Relaxed point defects in MgGaAlO4 (P4122)

Each is one defect in a periodic cell, named by the atoms that it adds and removes. Nearby atoms may have rearranged, and its site needn't be the most stable one. Unless it was free, the lattice is the bulk crystal's, which may come from another functional.

Li in place of one Mg atom (Al16Ga16LiMg15O64, charge +1), loosely relaxed in r2SCAN:
112
Lattice="5.7693 5.7693 -8.1071 5.7693 -5.7693 -8.1071 -5.7693 5.7693 -8.1071" pbc="T T T"
Mg 4.406 5.832 -22.219
O 4.23 2.991 -20.394
Al 2.912 4.37 -20.278
Mg 5.776 4.352 -20.273
O 7.284 2.982 -20.157
O 4.255 5.68 -20.241
O 2.873 4.313 -18.362
O 5.824 1.546 -18.254
Al 7.142 2.915 -18.254
Al 1.46 8.616 -18.259
Al 1.627 3.034 -18.15
O 5.881 4.27 -18.235
O 2.711 1.523 -18.108
O 8.44 1.571 -18.134
O 2.812 7.293 -18.116
Ga 4.356 4.325 -17.186
Al 8.639 1.576 -16.257
O 1.565 2.819 -16.337
O 7.255 2.835 -16.341
O 1.532 8.56 -16.337
O 1.553 0.101 -16.154
O 4.254 0.108 -16.229
O 7.409 0.122 -16.21
Al 2.865 1.411 -16.175
Mg 5.773 1.43 -16.212
O 1.533 5.88 -16.205
O 4.252 5.895 -16.215
Mg 0.007 7.205 -16.216
Al 2.889 7.202 -16.207
O 4.246 2.791 -16.096
Li 0.152 1.567 -16.012
Ga 1.458 4.312 -15.195
O 8.785 1.499 -14.37
O 2.994 1.518 -14.293
O 2.97 7.293 -14.3
Mg 4.354 -0.013 -14.177
O 5.682 1.517 -14.178
Al -1.403 2.904 -14.207
Al 4.345 2.875 -14.193
O 5.656 4.239 -14.209
O -0.114 4.273 -14.204
Mg 4.333 5.762 -14.195
O -0.126 7.322 -14.181
Al -1.432 8.676 -14.195
O -0.122 10.041 -14.23
O 8.773 -1.479 -14.085
O -0.102 1.562 -14.132
O 2.968 4.232 -14.075
Ga 7.265 1.449 -13.2
Ga 1.474 1.47 -13.175
Ga 1.442 7.242 -13.191
O -1.533 2.987 -12.291
O 4.24 2.958 -12.289
Al 2.886 -1.429 -12.151
O 1.544 -0.106 -12.18
O 7.31 -0.126 -12.181
Mg -0.015 4.348 -12.164
Al 2.859 4.315 -12.194
Mg 5.779 4.311 -12.184
O 4.221 5.622 -12.168
O 1.524 5.673 -12.183
Mg 5.784 -1.47 -12.144
O 4.265 -0.143 -12.13
O 7.316 2.951 -12.06
O -1.555 5.676 -12.142
O 7.296 -2.831 -11.955
O 1.515 2.981 -12.042
Ga 4.31 1.445 -11.164
Ga 4.071 7.171 -11.206
Ga -1.45 1.491 -11.146
Ga -1.51 7.243 -11.147
O 2.801 -1.521 -10.259
O -2.97 4.231 -10.253
O 2.779 4.252 -10.286
O 5.882 1.502 -10.157
O 5.909 4.156 -10.168
O 5.912 -1.625 -10.098
Mg 1.447 0.017 -10.14
Mg 7.211 0.016 -10.138
O 0.116 1.538 -10.148
Al 1.418 2.889 -10.144
O 0.101 4.246 -10.115
Mg 1.392 5.776 -10.139
O 2.809 1.547 -10.016
Mg -4.37 5.703 -10.028
Ga 4.325 4.174 -9.278
Ga 4.309 -1.459 -9.115
Ga -1.47 4.3 -9.113
O 4.456 6.056 -8.657
O 1.533 2.813 -8.239
O 1.532 0.128 -8.095
O 4.241 0.131 -8.133
Mg 0.007 1.449 -8.102
Al 2.879 1.441 -8.113
O 4.213 -2.926 -7.977
O -1.523 2.798 -7.974
O 4.241 2.83 -8
Ga 1.463 -1.437 -7.089
Ga -4.282 4.303 -7.085
Ga 1.479 4.314 -7.1
O 2.961 1.556 -6.204
Mg 4.321 0.016 -6.083
O -0.104 1.525 -6.051
Al -1.422 2.875 -6.077
O -0.084 4.226 -6.084
O 2.955 -1.51 -5.945
O -2.775 4.223 -5.934
Ga 1.465 1.461 -5.049
O -1.513 2.928 -4.141
Al 2.877 -1.425 -4.043
O 1.492 -0.087 -4.004
O -0.474 0.993 -1.613

Li in place of one Mg atom (Al16Ga16LiMg15O64, charge +3), loosely relaxed in r2SCAN:
112
Lattice="5.7693 5.7693 -8.1071 5.7693 -5.7693 -8.1071 -5.7693 5.7693 -8.1071" pbc="T T T"
O 4.248 5.654 -20.252
O 7.298 2.965 -20.172
Mg 5.761 4.337 -20.236
O 2.79 4.207 -18.357
O 5.882 1.52 -18.256
Al 7.208 2.878 -18.236
O 5.893 4.236 -18.228
O 2.793 1.527 -18.09
O 8.567 1.521 -18.131
O 2.808 7.289 -18.123
Ga 4.322 4.327 -17.252
O 1.46 2.782 -16.364
O 1.531 8.494 -16.354
O 7.304 2.795 -16.339
O 4.176 0.098 -16.232
O 7.294 0.099 -16.199
O 9.97 0.086 -16.245
Mg 5.805 1.426 -16.206
Al 8.641 1.424 -16.207
Al 3.069 1.52 -16.233
O 1.54 5.828 -16.211
O 4.247 5.871 -16.225
Al 2.914 7.162 -16.246
O 4.29 2.835 -16.091
O 1.245 1.326 -16.035
Ga 1.453 4.376 -15.087
Ga 1.45 9.459 -14.835
O 8.75 1.52 -14.313
O 3.036 1.551 -14.308
O 2.92 7.332 -14.319
Mg 4.351 0.002 -14.181
Mg 10.126 0.004 -14.238
O 5.682 1.527 -14.177
Al 4.392 2.895 -14.159
O -0.122 4.234 -14.182
O 5.676 4.245 -14.193
Mg -1.437 5.771 -14.179
Mg 4.343 5.763 -14.189
O -0.052 7.336 -14.189
O -0.126 10.003 -14.183
O 2.984 -1.522 -14.06
O 2.981 4.234 -14.057
O -0.12 1.536 -14.02
Ga 1.545 1.448 -13.154
Ga 7.252 1.468 -13.169
Ga 1.467 7.159 -13.099
O -1.525 2.96 -12.277
O 4.264 2.972 -12.269
O -1.526 8.731 -12.281
Mg 5.777 -1.426 -12.184
Al 8.659 -1.433 -12.18
O 1.552 -0.129 -12.177
O 7.313 -0.112 -12.182
Mg 5.776 4.344 -12.155
O 1.526 5.604 -12.157
O 4.222 5.649 -12.163
O 7.31 -2.792 -12.088
Al 2.912 -1.434 -12.131
O 4.246 -0.108 -12.148
Mg -0.006 4.296 -12.131
Al 2.902 4.307 -12.139
O -1.518 5.654 -12.138
O 1.549 2.953 -12.028
O 7.304 2.977 -12.027
Ga -1.455 7.227 -11.15
Ga 4.269 7.234 -11.203
Ga -1.447 1.457 -11.144
Ga 4.315 1.46 -11.143
O 2.806 -1.541 -10.26
O 2.809 4.223 -10.251
Al 7.165 -2.907 -10.242
Mg 7.21 -0.01 -10.155
O 5.892 1.53 -10.158
O -2.989 4.274 -10.234
O 5.887 -1.542 -10.129
Mg 1.45 -0.009 -10.126
O 0.121 1.515 -10.146
Al 1.444 2.869 -10.121
Al 7.206 2.89 -10.142
O 0.109 4.221 -10.097
O 5.914 4.278 -10.073
Mg 1.442 5.747 -10.118
O 2.812 1.513 -10.005
Ga 4.311 -1.475 -9.125
Ga -1.469 4.276 -9.117
Ga 4.311 4.286 -9.111
Li 5.34 -4.299 -8.544
O 1.541 2.786 -8.222
O 1.542 0.099 -8.089
O 4.244 0.089 -8.117
Mg 0.014 1.428 -8.109
Al 2.891 1.422 -8.108
Mg 5.752 1.384 -8.145
O 4.204 -2.955 -7.976
O -1.532 2.782 -7.979
O 4.261 2.78 -7.978
Ga 1.477 -1.469 -7.089
Ga 1.477 4.296 -7.097
O 2.984 1.515 -6.207
Al 4.319 -2.884 -6.107
O -0.116 1.52 -6.071
Al -1.39 2.88 -6.088
Al 4.298 2.871 -6.075
O -0.107 4.244 -6.115
O 2.979 -1.531 -5.95
O 2.986 4.243 -5.965
Ga 1.464 1.457 -5.097
O -1.526 2.982 -4.201
Al 2.883 -1.433 -4.061
O 1.545 -0.111 -4.102
O 0.111 1.536 -2.197
Mg 1.41 0.051 -2.123

Li in place of one Mg atom (Al16Ga16LiMg15O64, atomic moments summing to 0.9 μB), loosely relaxed in r2SCAN:
112
Lattice="5.7693 5.7693 -8.1071 5.7693 -5.7693 -8.1071 -5.7693 5.7693 -8.1071" pbc="T T T"
Mg 4.37 5.786 -22.317
Mg 5.765 4.337 -20.267
O 4.238 5.66 -20.256
O 7.289 2.971 -20.146
O 2.793 4.244 -18.368
O 5.868 1.529 -18.254
Al 7.192 2.889 -18.244
O 5.871 4.241 -18.223
O 2.78 1.525 -18.107
O 8.557 1.532 -18.124
O 2.797 7.298 -18.12
Ga 4.293 4.307 -17.228
O 1.536 2.816 -16.34
O 7.29 2.803 -16.342
O 1.52 8.564 -16.34
O 1.548 0.091 -16.182
O 4.217 0.109 -16.23
O 7.319 0.107 -16.2
O 9.969 0.085 -16.248
Mg 5.766 1.449 -16.215
Li 0.016 1.49 -16.196
Al 2.843 1.467 -16.201
Al 8.686 1.475 -16.229
O 1.525 5.881 -16.197
O 4.235 5.883 -16.231
Al 2.878 7.198 -16.215
O 4.24 2.8 -16.089
Ga 1.455 4.298 -15.204
Ga 1.459 10.059 -15.189
O 2.973 1.532 -14.306
O 8.749 1.526 -14.323
O 2.965 7.297 -14.312
Mg 4.328 0.004 -14.183
O 5.663 1.528 -14.176
Al -1.406 2.88 -14.211
Al 4.337 2.888 -14.187
O 5.658 4.241 -14.206
O -0.112 4.252 -14.2
Mg 4.329 5.769 -14.188
O -0.117 7.298 -14.17
Al -1.437 8.65 -14.184
O -0.115 10.002 -14.202
O 2.97 -1.527 -14.062
O 8.746 -1.521 -14.07
O -0.109 1.534 -14.14
O 2.967 4.243 -14.064
Ga 1.459 1.468 -13.174
Ga 7.245 1.466 -13.183
Ga 1.457 7.233 -13.176
O 4.235 -2.793 -12.288
O -1.533 2.978 -12.285
O 4.241 2.972 -12.284
O -1.534 8.741 -12.282
Al 2.881 -1.432 -12.159
Mg 5.767 -1.434 -12.16
Al 8.653 -1.428 -12.16
O 1.53 -0.112 -12.178
O 7.298 -0.108 -12.184
Mg -0.007 4.336 -12.162
Al 2.878 4.337 -12.166
Mg 5.765 4.336 -12.164
O 1.523 5.66 -12.177
O 4.238 -0.11 -12.146
O -1.538 5.663 -12.138
O 4.23 5.656 -12.145
O 7.292 -2.793 -12.036
O 1.525 2.976 -12.034
O 7.293 2.972 -12.041
Ga -1.466 1.467 -11.157
Ga 4.297 7.236 -11.152
Ga 4.302 1.462 -11.15
Ga -1.486 7.236 -11.139
O 2.794 -1.526 -10.259
O -2.987 4.248 -10.253
O 2.789 4.242 -10.262
O 5.868 -4.237 -10.187
O 0.105 1.531 -10.153
O 5.875 1.529 -10.153
Al 7.17 -2.888 -10.108
O 5.872 -1.52 -10.121
Mg 1.431 0 -10.136
Mg 7.201 0 -10.135
Al 1.425 2.884 -10.137
Al 7.197 2.881 -10.138
O 0.104 4.245 -10.111
O 5.872 4.233 -10.12
Mg 1.431 5.774 -10.14
O 2.795 1.529 -10.012
Ga 4.305 -1.471 -9.116
Ga -1.477 4.298 -9.126
Ga 4.299 4.283 -9.138
O 1.525 2.798 -8.233
O 1.524 0.113 -8.093
O 4.234 0.112 -8.125
Mg -0.005 1.434 -8.109
Al 2.881 1.428 -8.109
Mg 5.765 1.428 -8.108
O 4.225 -2.953 -7.982
O -1.534 2.797 -7.983
O 4.238 2.794 -7.984
Ga 1.466 -1.461 -7.094
Ga 1.466 4.296 -7.089
O 2.962 1.529 -6.204
Mg 4.327 0 -6.08
O -0.116 1.532 -6.063
Al -1.437 2.885 -6.079
O -0.113 4.244 -6.103
O 2.966 -1.525 -5.955
Ga 1.456 1.467 -5.06
Al 2.878 -1.429 -4.054
O 1.52 -0.108 -4.064
Mg 1.393 0.013 -1.999

Li in place of one Mg atom (Al16Ga16LiMg15O64, charge +2, atomic moments summing to 0.9 μB), loosely relaxed in r2SCAN:
112
Lattice="5.7693 5.7693 -8.1071 5.7693 -5.7693 -8.1071 -5.7693 5.7693 -8.1071" pbc="T T T"
O 4.256 5.663 -20.276
O 7.297 2.968 -20.169
Mg 5.757 4.338 -20.235
O 2.791 4.209 -18.358
O 5.873 1.519 -18.257
Al 7.205 2.877 -18.231
O 5.891 4.235 -18.228
O 2.784 1.52 -18.082
O 8.561 1.52 -18.137
O 2.808 7.289 -18.123
Ga 4.321 4.328 -17.253
O 1.532 8.495 -16.354
O 1.474 2.796 -16.349
O 7.295 2.79 -16.338
O 4.161 0.102 -16.225
O 7.284 0.104 -16.196
O 9.974 0.089 -16.245
Mg 5.803 1.428 -16.206
Al 8.642 1.42 -16.215
Al 3.05 1.528 -16.224
O 1.54 5.836 -16.208
O 4.247 5.872 -16.224
Al 2.913 7.158 -16.245
O 4.286 2.834 -16.09
O 1.207 1.353 -15.979
Ga 1.457 4.388 -15.085
Ga 1.451 9.45 -14.83
Mg 10.109 -0.018 -14.255
O 8.765 1.519 -14.314
O 3.051 1.554 -14.303
O 2.919 7.334 -14.315
Mg 4.361 0.002 -14.177
O 5.687 1.529 -14.175
Al 4.401 2.898 -14.155
O -0.118 4.227 -14.185
O 5.677 4.248 -14.193
Mg -1.435 5.77 -14.183
Mg 4.346 5.764 -14.187
O -0.049 7.336 -14.186
O -0.123 9.999 -14.182
O 2.983 -1.52 -14.059
O 2.983 4.235 -14.052
O -0.091 1.529 -14.03
Ga 7.26 1.465 -13.173
Ga 1.6 1.444 -13.123
Ga 1.466 7.161 -13.09
O -1.512 2.943 -12.306
O 4.268 2.976 -12.266
O -1.527 8.73 -12.283
Mg 5.779 -1.422 -12.182
Al 8.662 -1.426 -12.185
O 1.548 -0.136 -12.176
O 7.315 -0.113 -12.184
Mg 5.779 4.345 -12.154
O 1.523 5.602 -12.156
O 4.225 5.648 -12.162
O 7.313 -2.788 -12.087
Al 2.916 -1.429 -12.125
O 4.249 -0.108 -12.145
Mg -0.009 4.297 -12.13
Al 2.904 4.312 -12.131
O -1.519 5.649 -12.141
O 1.547 2.955 -12.029
O 7.31 2.977 -12.032
Ga -1.463 7.224 -11.152
Ga 4.271 7.234 -11.202
Ga -1.452 1.452 -11.145
Ga 4.32 1.46 -11.138
O 2.804 -1.541 -10.257
Al 7.162 -2.908 -10.241
Mg 7.209 -0.011 -10.155
O 0.119 1.516 -10.152
O 5.898 1.531 -10.159
O 2.805 4.222 -10.248
O -2.988 4.273 -10.236
O 5.888 -1.543 -10.127
Mg 1.449 -0.009 -10.123
Al 1.444 2.869 -10.118
Al 7.207 2.889 -10.146
O 0.105 4.22 -10.098
O 5.915 4.276 -10.07
Mg 1.437 5.745 -10.114
O 2.812 1.512 -10.01
Ga 4.31 -1.479 -9.123
Ga -1.47 4.278 -9.116
Ga 4.307 4.29 -9.107
Li 5.329 -4.311 -8.568
O 1.54 2.781 -8.223
O 1.536 0.104 -8.088
O 4.248 0.089 -8.119
Mg 0.014 1.425 -8.11
Al 2.893 1.414 -8.112
Mg 5.75 1.382 -8.148
O 4.215 -2.966 -7.985
O -1.534 2.781 -7.977
O 4.262 2.776 -7.978
Ga 1.471 -1.469 -7.1
Ga 1.475 4.296 -7.105
O 2.985 1.512 -6.207
Al 4.295 -2.857 -6.132
O -0.117 1.522 -6.069
Al -1.39 2.882 -6.085
Al 4.296 2.868 -6.078
O -0.107 4.242 -6.116
O 2.97 -1.521 -5.957
O 2.979 4.234 -5.969
Ga 1.465 1.459 -5.095
O -1.527 2.984 -4.201
Al 2.885 -1.433 -4.067
O 1.545 -0.113 -4.105
O 0.114 1.535 -2.205
Mg 1.407 0.05 -2.13

Li in place of one Mg atom (Al40Ga40LiMg39O160, charge -1), relaxed in r2SCAN:
280
Lattice="5.7693 11.5385 -8.1071 5.7693 11.5385 8.1071 11.5385 -5.7693 -8.1071" pbc="T T T"
Mg 15.92 5.786 -14.231
O 17.197 7.307 -14.127
O 15.782 2.969 -12.283
O 15.776 8.751 -12.283
Al 14.43 4.345 -12.169
O 13.07 5.661 -12.18
O 15.78 5.657 -12.15
Mg 17.309 10.1 -12.167
O 13.064 8.741 -12.038
Ga 15.848 7.236 -11.167
O 14.338 4.244 -10.258
O 14.334 10.014 -10.256
O 11.651 1.534 -10.153
O 11.649 7.298 -10.151
O 17.418 7.301 -10.151
Mg 12.972 -0.005 -10.13
Al 12.972 2.886 -10.137
O 11.651 4.242 -10.118
Mg 12.976 5.772 -10.14
Al 12.968 8.656 -10.138
Al 18.74 8.654 -10.136
O 11.644 10.009 -10.114
O 17.418 10.01 -10.116
Mg 18.742 11.539 -10.134
O 14.337 1.529 -10.011
O 14.34 7.299 -10.014
O 20.105 13.065 -10.01
Ga 10.077 4.306 -9.121
Ga 15.844 4.306 -9.123
Ga 10.062 10.086 -9.117
Ga 15.843 10.075 -9.123
O 13.065 2.801 -8.232
O 7.296 8.561 -8.229
O 13.066 8.568 -8.233
O 18.836 14.338 -8.231
Li 11.533 -4.349 -8.113
O 10.008 0.116 -8.128
O 13.069 0.115 -8.087
Mg 11.539 1.429 -8.108
Al 14.42 1.427 -8.107
O 10.009 5.881 -8.124
O 13.067 5.881 -8.094
O 15.777 5.879 -8.123
Al 8.651 7.204 -8.108
Mg 11.537 7.207 -8.109
Al 14.424 7.202 -8.111
Mg 17.307 7.204 -8.107
O 7.315 11.633 -8.083
O 18.839 11.65 -8.09
O 10.011 11.654 -8.121
O 13.068 11.652 -8.091
O 15.778 11.651 -8.125
Mg 11.527 12.974 -8.108
Al 14.421 12.972 -8.108
Mg 17.31 12.976 -8.107
Al 20.195 12.974 -8.107
O 10.012 2.801 -7.985
O 15.78 2.798 -7.984
O 10.009 8.568 -7.983
O 15.78 8.568 -7.984
O 15.78 14.338 -7.985
O 21.55 14.331 -7.986
Ga 12.998 -1.482 -7.105
Ga 7.233 4.304 -7.094
Ga 13.002 4.307 -7.096
Ga 7.231 10.09 -7.101
Ga 13 10.077 -7.096
Ga 18.773 10.075 -7.092
Ga 18.785 15.856 -7.098
O 8.74 1.53 -6.203
O 14.51 1.528 -6.204
O 8.741 7.294 -6.203
O 14.508 7.298 -6.207
O 8.749 13.069 -6.192
O 14.512 13.068 -6.204
O 20.278 13.065 -6.204
Al 10.143 -2.901 -6.113
O 11.433 -1.516 -6.094
Mg 10.105 -0.006 -6.084
O 11.426 1.533 -6.064
Al 10.107 2.884 -6.081
O 11.427 4.241 -6.099
Mg 10.104 5.771 -6.08
Mg 15.873 5.771 -6.077
O 5.659 7.292 -6.062
O 11.428 7.301 -6.065
O 17.198 7.301 -6.063
Al 4.341 8.656 -6.083
Al 10.104 8.657 -6.08
Al 15.876 8.655 -6.078
O 5.665 9.992 -6.091
O 11.429 10.009 -6.098
O 17.198 10.01 -6.099
Mg 10.098 11.54 -6.085
Mg 15.875 11.539 -6.08
O 11.431 13.069 -6.061
O 17.198 13.069 -6.065
Al 10.104 14.423 -6.082
Al 15.881 14.425 -6.082
O 11.431 15.781 -6.095
O 17.202 15.779 -6.1
O 8.741 -1.525 -5.953
O 8.741 4.242 -5.958
O 14.508 4.242 -5.96
O 8.743 10.005 -5.952
O 14.507 10.015 -5.961
O 14.513 15.782 -5.957
O 20.287 15.781 -5.958
Ga 7.232 1.463 -5.066
Ga 13.001 1.46 -5.069
Ga 7.233 7.236 -5.068
Ga 13.003 7.235 -5.066
Ga 7.224 13.003 -5.077
Ga 13.003 13.003 -5.068
Ga 18.773 13.005 -5.067
Ga 18.786 18.774 -5.078
O 4.243 2.969 -4.175
O 10.011 2.973 -4.177
O 15.779 2.97 -4.18
O 10.013 8.739 -4.174
O 15.773 8.744 -4.185
O 10.016 14.511 -4.173
O 15.783 14.512 -4.177
Mg 5.769 -1.433 -4.053
Al 8.656 -1.434 -4.06
O 7.298 -0.109 -4.07
O 13.069 -0.108 -4.067
Mg 5.765 4.334 -4.051
Al 8.653 4.339 -4.054
Mg 11.539 4.336 -4.054
Al 14.422 4.339 -4.053
O 7.298 5.658 -4.07
O 13.063 5.659 -4.074
Mg 5.771 10.11 -4.059
Al 8.655 10.108 -4.055
Mg 11.54 10.106 -4.054
Al 14.424 10.107 -4.052
O 7.308 11.425 -4.065
O 13.069 11.431 -4.071
O 18.836 11.432 -4.072
Al 8.653 15.875 -4.055
Mg 11.538 15.875 -4.054
Al 14.425 15.877 -4.054
Mg 17.313 15.877 -4.056
O 13.069 17.197 -4.071
O 10.01 -0.106 -4.035
O 4.24 5.659 -4.037
O 10.007 5.659 -4.037
O 15.769 5.657 -4.042
Mg 17.307 10.101 -4.048
O 10.013 11.428 -4.035
O 15.777 11.432 -4.041
O 10.01 17.199 -4.035
O 15.779 17.198 -4.036
O 7.297 2.973 -3.93
O 13.063 2.969 -3.934
O 7.298 8.738 -3.927
O 13.063 8.743 -3.934
O 7.304 14.512 -3.923
O 13.069 14.511 -3.93
O 18.837 14.513 -3.932
Ga 4.291 1.463 -3.028
Ga 10.074 1.464 -3.04
Ga 4.304 7.233 -3.041
Ga 10.075 7.234 -3.039
Ga 15.852 7.234 -3.031
Ga 10.074 13.003 -3.042
Ga 15.846 13 -3.039
Ga 10.074 18.774 -3.039
Ga 15.845 18.775 -3.041
O 2.796 4.245 -2.154
O 14.333 4.236 -2.156
O 14.337 10.014 -2.154
O 8.566 4.243 -2.149
O 17.417 7.306 -2.086
O 8.569 10.009 -2.147
O 8.57 15.783 -2.146
O 14.338 15.782 -2.149
Mg 7.199 0.001 -2.028
O 5.879 1.531 -2.046
O 11.649 1.532 -2.043
Al 7.196 2.885 -2.026
Al 12.972 2.887 -2.028
O 5.877 4.239 -2.007
O 11.648 4.24 -2.011
Mg 7.2 5.769 -2.025
Mg 12.978 5.772 -2.023
O 5.879 7.299 -2.042
O 11.646 7.299 -2.046
Al 18.703 8.637 -1.994
Al 7.2 8.654 -2.027
Al 12.974 8.655 -2.025
O 5.881 10.008 -2.009
O 11.647 10.011 -2.011
O 17.413 10.022 -2.013
Mg 7.204 11.54 -2.03
Mg 12.976 11.535 -2.026
O 11.65 13.068 -2.043
Al 12.972 14.422 -2.027
O 11.652 15.776 -2.009
Mg 12.974 17.309 -2.026
O 11.649 18.831 -2.045
Al 12.967 20.194 -2.024
O 2.793 1.524 -1.902
O 8.567 1.529 -1.903
O 8.566 7.295 -1.902
O 14.328 7.301 -1.915
O 8.57 13.066 -1.9
O 14.337 13.068 -1.905
O 14.339 18.833 -1.905
Ga 4.292 4.296 -1.011
Ga 10.077 4.308 -1.013
Ga 15.845 4.322 -1.007
Ga 10.078 10.074 -1.012
Ga 15.849 10.056 -1.002
Ga 10.076 15.843 -1.012
O 1.551 2.816 -0.126
O 7.296 2.799 -0.122
O 7.296 8.567 -0.122
O 13.062 8.567 -0.128
O 7.297 14.337 -0.123
O 13.067 14.336 -0.124
Al 2.834 1.431 0.012
O 4.239 5.88 -0.018
O 7.301 5.88 0.019
O 10.01 5.882 -0.017
O 13.066 5.885 0.014
O 15.761 5.865 -0.025
Mg 5.767 7.201 0
Al 8.656 7.201 0.001
Mg 11.55 7.206 0.002
Al 14.472 7.201 -0.011
O 7.298 11.648 0.016
O 10.008 11.649 -0.014
O 13.069 11.649 0.017
Al 8.653 12.969 0.003
Mg 11.54 12.969 0.001
Al 14.426 12.965 -0.001
O 10.009 17.416 -0.016
O 13.069 17.415 0.017
Mg 11.538 18.744 0
O 4.246 2.798 0.129
O 10.01 8.567 0.125
O 15.758 8.585 0.126
O 10.012 14.335 0.126
Ga 7.232 4.305 1.014
Ga 7.234 10.076 1.016
Ga 13.014 10.066 1.012
O 8.74 7.296 1.904
O 14.515 7.294 1.902
O 8.737 13.066 1.907
Mg 4.332 5.766 2.026
Mg 10.11 5.772 2.026
O 5.658 7.298 2.043
O 11.429 7.302 2.047
Al 4.336 8.654 2.027
Al 10.11 8.655 2.03
O 5.657 10.008 2.009
O 11.43 10.009 2.008
Mg 10.105 11.538 2.031
O 11.427 13.069 2.043
Al 10.106 14.422 2.032
O 11.429 15.778 2.01
Mg 10.103 17.307 2.028
O 8.741 15.78 2.149
O 2.972 4.244 2.154
O 8.74 10.012 2.151
Ga 7.233 7.235 3.041
Ga 7.228 13.006 3.059
O 10.009 8.743 3.932
O 7.297 11.426 4.043
Mg 5.767 10.11 4.059
Al 8.648 10.114 4.062
O 10.008 11.429 4.073
Al 8.65 15.873 4.061
O 7.294 8.739 4.176
O 7.3 14.519 4.177
O 8.559 10.012 5.958
O 5.873 9.992 6.091
Mg 7.158 11.555 6.124
